Relaxed surfaces of SiSc15Ru8Pt7Os (Cm)

Miller indices refer to the conventional cell with roughly a = 12.7 Å, b = 9.0 Å, c = 9.0 Å, beta = 90.0°. A slab's termination, or an adsorbate's site, needn't be the most stable one. Unless it was free, the lattice is the bulk crystal's, which may come from another functional.

A (001) slab (2 Os, 14 Pt, 16 Ru, 30 Sc and 2 Si atoms), relaxed in PBEsol with the first 32 atoms held:
64
Lattice="7.7924 0 0 -2.5984 7.3464 0 0 0 30.7207" pbc="T T F"
Sc 5.218 1.82 11.949
Sc 2.587 3.68 11.917
Sc 0.022 5.494 11.918
Sc -2.589 7.34 11.948
Pt 2.601 0.913 11.957
Ru 0.003 2.743 11.968
Pt 5.201 4.59 11.957
Ru 2.609 6.429 11.968
Sc 1.29 1.823 14.223
Ru 3.894 2.756 14.206
Sc -1.297 3.673 14.21
Pt 1.297 4.593 14.208
Sc 3.906 5.522 14.223
Sc 1.298 7.345 14.21
Pt 6.525 0.896 14.256
Ru -1.341 6.457 14.279
Pt 2.536 0.897 16.449
Ru -0.007 2.664 16.442
Pt 5.193 4.657 16.449
Ru 2.68 6.465 16.442
Si 7.776 0.011 16.454
Sc 5.186 1.843 16.453
Sc 2.572 3.691 16.485
Sc -0.006 5.514 16.48
Pt 6.522 0.898 18.636
Ru -1.355 6.467 18.61
Sc 1.291 1.861 18.682
Ru 3.904 2.749 18.695
Sc -1.268 3.688 18.691
Os 1.292 4.596 18.69
Sc 3.87 5.509 18.682
Sc 1.295 7.312 18.691
Sc 5.287 1.771 7.357
Sc 2.566 3.695 7.396
Sc -0.03 5.531 7.381
Pt 2.483 0.918 7.562
Ru 0.068 2.583 7.581
Pt 5.156 4.7 7.562
Ru 2.782 6.421 7.581
Si -2.593 7.343 7.681
Ru 3.935 2.728 9.628
Sc -1.271 3.687 9.646
Os 1.274 4.608 9.639
Sc 1.294 7.316 9.646
Pt 6.502 0.912 9.707
Sc 1.299 1.876 9.701
Sc 3.858 5.496 9.701
Ru -1.326 6.447 9.672
Sc 5.205 1.83 20.942
Sc 2.588 3.68 20.932
Sc 0.014 5.499 20.938
Sc -2.587 7.339 20.947
Pt 2.602 0.915 20.954
Ru 0.002 2.746 20.976
Pt 5.199 4.588 20.954
Ru 2.606 6.429 20.976
Ru 3.908 2.747 23.044
Ru -1.303 6.43 23.046
Pt 6.502 0.913 23.084
Pt 1.298 4.592 23.089
Sc 3.883 0.004 23.274
Sc 1.324 1.834 23.276
Sc 6.485 3.684 23.274
Sc 3.906 5.486 23.276

A (001) slab (2 Os, 14 Pt, 16 Ru, 30 Sc and 2 Si atoms), relaxed in PBEsol with the first 32 atoms held:
64
Lattice="7.7924 0 0 -2.5984 7.3464 0 0 0 30.6443" pbc="T T F"
Pt 6.522 0.898 11.88
Sc 1.291 1.861 11.926
Ru 3.904 2.749 11.939
Sc -1.268 3.688 11.934
Os 1.292 4.596 11.933
Sc 3.87 5.509 11.926
Ru -1.355 6.467 11.853
Sc 1.295 7.312 11.934
Pt 2.6 0.914 14.192
Sc 5.217 1.821 14.184
Ru 0.002 2.744 14.203
Sc 2.586 3.681 14.152
Pt 5.199 4.591 14.192
Sc 0.021 5.495 14.153
Ru 2.607 6.43 14.203
Sc -2.59 7.341 14.183
Ru 3.893 2.757 16.442
Sc -1.299 3.674 16.446
Pt 1.295 4.593 16.443
Sc 1.297 7.346 16.446
Pt 6.524 0.897 16.491
Sc 1.289 1.824 16.458
Sc 3.905 5.523 16.458
Ru -1.342 6.458 16.514
Si 7.775 0.012 18.689
Pt 2.535 0.898 18.685
Sc 5.185 1.843 18.688
Ru -0.008 2.665 18.677
Sc 2.571 3.692 18.72
Pt 5.192 4.657 18.685
Sc -0.008 5.515 18.715
Ru 2.679 6.466 18.677
Sc 3.883 0.012 7.408
Sc 1.304 1.844 7.387
Sc 6.477 3.681 7.408
Sc 3.89 5.502 7.387
Ru 3.904 2.749 7.603
Pt 1.278 4.606 7.568
Pt 6.536 0.888 7.694
Ru -1.402 6.5 7.771
Si 0 0 9.739
Pt 2.545 0.913 9.694
Sc 5.166 1.857 9.698
Ru 0.007 2.663 9.675
Sc 2.575 3.689 9.703
Pt 5.182 4.642 9.694
Sc 0.002 5.508 9.719
Ru 2.686 6.452 9.675
Ru -1.366 6.475 20.827
Pt 6.52 0.9 20.862
Sc 1.288 1.858 20.931
Ru 3.906 2.748 20.938
Sc -1.268 3.689 20.936
Os 1.294 4.595 20.922
Sc 3.872 5.512 20.931
Sc 1.293 7.312 20.936
Pt 2.596 0.904 23.048
Ru 0 2.735 23.035
Pt 5.208 4.598 23.048
Ru 2.616 6.434 23.035
Sc 5.21 1.826 23.193
Sc 2.577 3.687 23.188
Sc 0.043 5.479 23.207
Sc -2.584 7.336 23.211

A (110) slab (2 Os, 14 Pt, 16 Ru, 30 Sc and 2 Si atoms), relaxed in PBEsol with the first 28 atoms held:
64
Lattice="7.7924 0 0 0.0011 8.9916 0 0 0 29.61" pbc="T T F"
Sc 0.023 0.034 12.019
Sc 3.862 2.24 12.022
Sc 0.009 4.458 12.029
Sc 3.893 6.751 12.036
Ru 6.482 2.244 12.961
Ru 2.593 4.508 12.966
Ru 6.494 6.747 12.954
Ru 2.603 8.982 13.046
Sc 1.304 2.232 13.85
Sc 5.201 0.002 13.867
Sc 5.17 4.49 13.889
Sc 1.305 6.763 13.887
Pt 3.865 2.185 14.812
Pt 7.787 4.498 14.796
Pt 3.863 6.797 14.814
Pt 0.06 8.99 14.812
Si 2.611 0.003 15.699
Sc 6.494 2.24 15.745
Sc 2.586 4.488 15.716
Sc 6.491 6.751 15.711
Ru 1.351 2.159 16.589
Ru 5.181 4.508 16.627
Ru 1.338 6.82 16.599
Ru 5.109 8.982 16.591
Sc 0.003 0.029 17.542
Sc 3.918 2.231 17.547
Sc 3.884 6.763 17.534
Sc 7.768 4.458 17.562
Pt 6.302 1.828 7.812
Pt 2.654 4.588 7.801
Sc 1.283 2.232 8.339
Sc 5.293 4.426 8.271
Sc 1.291 6.833 8.318
Si 5.104 8.924 8.664
Ru 3.941 2.169 9.275
Ru 0.002 4.508 9.269
Ru 3.949 6.861 9.27
Ru 7.735 8.974 9.317
Sc 2.611 0.035 10.088
Sc 6.478 6.761 10.072
Sc 6.527 2.254 10.268
Sc 2.579 4.462 10.262
Os 1.318 2.229 11.097
Pt 5.2 4.512 11.085
Pt 1.281 6.762 11.085
Pt 5.174 8.98 11.16
Pt 2.574 0.001 18.394
Os 6.514 2.248 18.465
Pt 2.624 4.483 18.47
Pt 6.464 6.74 18.469
Sc 5.205 0.028 19.307
Sc 1.287 6.739 19.308
Sc 1.283 2.247 19.425
Sc 5.226 4.463 19.433
Ru 3.9 2.253 20.258
Ru 0.028 4.498 20.251
Ru 3.876 6.707 20.281
Ru 7.787 8.986 20.284
Sc 6.569 2.319 21.201
Sc 2.511 0 21.253
Sc 2.717 4.417 21.253
Sc 6.383 6.695 21.295
Pt 5.155 0.08 21.789
Pt 1.241 6.621 21.798
